Relaxed structures: Fm-3m SrO(100) on Fm-3m HfO2(111)

5 cells of SrO(100) on 6 of HfO2(111), with [011] along [10-1]; the film is strained by +1.7% and −2.1% in the plane and +0.3% along its normal. The learned potential PET-MAD placed the film on the substrate, for up to three pairs of terminations. DFT then relaxed up to 6 Å on each side of the interface, with the rest of the substrate held and the rest of the film rigid, and the same atoms of each slab alone.

The strained slab of Fm-3m SrO(100) alone (35 O and 35 Sr atoms), relaxed in r2SCAN+rVV10:
70
Lattice="3.5624 0 0 0 18.5106 0 0 0 28.8" pbc="T T F"
Sr 0.818 0.541 6.699
Sr 0.818 4.243 6.699
Sr 0.818 7.945 6.699
Sr 0.818 11.647 6.699
Sr 0.818 15.349 6.699
O 2.599 2.391 6.758
O 2.599 6.093 6.758
O 2.599 9.795 6.758
O 2.599 13.497 6.758
O 2.599 17.199 6.758
O 0.818 0.541 9.221
Sr 2.6 2.392 9.246
O 0.818 4.243 9.221
Sr 2.6 6.094 9.246
O 0.818 7.945 9.221
Sr 2.6 9.796 9.246
O 0.818 11.648 9.221
Sr 2.6 13.498 9.246
O 0.818 15.35 9.221
Sr 2.6 17.201 9.246
Sr 0.819 0.541 11.818
O 2.6 2.392 11.818
Sr 0.819 4.244 11.818
O 2.6 6.095 11.818
Sr 0.819 7.946 11.818
O 2.6 9.797 11.818
Sr 0.819 11.648 11.818
O 2.6 13.499 11.818
Sr 0.819 15.35 11.818
O 2.6 17.201 11.818
O 0.819 0.541 14.4
Sr 2.6 2.392 14.4
O 0.819 4.244 14.4
Sr 2.6 6.095 14.4
O 0.819 7.946 14.4
Sr 2.6 9.797 14.4
O 0.819 11.648 14.4
Sr 2.6 13.499 14.4
O 0.819 15.35 14.4
Sr 2.6 17.201 14.4
Sr 0.819 0.541 16.983
O 2.6 2.392 16.983
Sr 0.819 4.244 16.983
O 2.6 6.095 16.983
Sr 0.819 7.946 16.983
O 2.6 9.797 16.983
Sr 0.819 11.648 16.983
O 2.6 13.499 16.983
Sr 0.819 15.35 16.983
O 2.6 17.201 16.983
O 0.817 0.542 19.563
Sr 2.601 2.394 19.564
O 0.817 4.244 19.563
Sr 2.601 6.096 19.564
O 0.817 7.946 19.563
Sr 2.601 9.798 19.564
O 0.817 11.648 19.563
Sr 2.601 13.5 19.564
O 0.817 15.35 19.563
Sr 2.601 17.202 19.564
O 2.599 2.388 22.045
O 2.599 6.09 22.045
O 2.599 9.792 22.045
O 2.599 13.494 22.045
O 2.599 17.196 22.045
Sr 0.818 0.541 22.117
Sr 0.818 4.243 22.117
Sr 0.818 7.945 22.117
Sr 0.818 11.648 22.117
Sr 0.818 15.35 22.117
